Relaxed structures from a DFT study of the gas-phase reaction Hf(CH3)2Cp2 + Si(O)(OSiH3)2 → Hf(OSi(CH3)(OSiH3)2)(CH3)Cp2; second reactant: a molecular model of a silanone, surface modeled: silica

They can include metastable forms and fragments. Learned potentials proposed many of the starting structures.

The reactants' complex (12 C, 22 H, 1 Hf, 3 O and 3 Si atoms, singlet), relaxed in ωB97X-D3(BJ):
41
pbc="F F F"
Hf 1.353 0.223 0.12
C 2.094 -0.741 2.009
H 1.736 -0.194 2.899
H 3.196 -0.757 2.068
H 1.759 -1.787 2.104
C -1.025 0.028 0.711
H -1.052 0.75 1.533
H -0.794 0.488 -0.274
H -0.51 -0.921 0.942
C 1.247 -0.434 -2.247
H 0.853 0.273 -2.978
C 0.488 -1.422 -1.566
H -0.606 -1.576 -1.616
C 1.377 -2.127 -0.718
H 1.097 -2.939 -0.046
C 2.685 -1.603 -0.891
H 3.586 -1.942 -0.38
C 2.607 -0.555 -1.842
H 3.444 0.036 -2.212
C 2.553 2.091 1.276
H 3.154 1.866 2.156
C 2.998 2.051 -0.07
H 4.01 1.818 -0.401
C 1.906 2.422 -0.903
H 1.924 2.503 -1.989
C 0.787 2.662 -0.075
H -0.209 2.948 -0.414
C 1.185 2.448 1.274
H 0.551 2.549 2.154
O -2.506 -1.586 -1.058
Si -2.757 -0.617 0.121
O -3.514 0.815 -0.253
Si -3.422 1.463 -1.753
H -3.946 2.853 -1.681
H -4.175 0.709 -2.782
H -1.987 1.557 -2.178
O -3.483 -1.173 1.487
Si -4.024 -2.695 1.777
H -2.904 -3.674 1.746
H -4.61 -2.7 3.144
H -5.066 -3.11 0.806
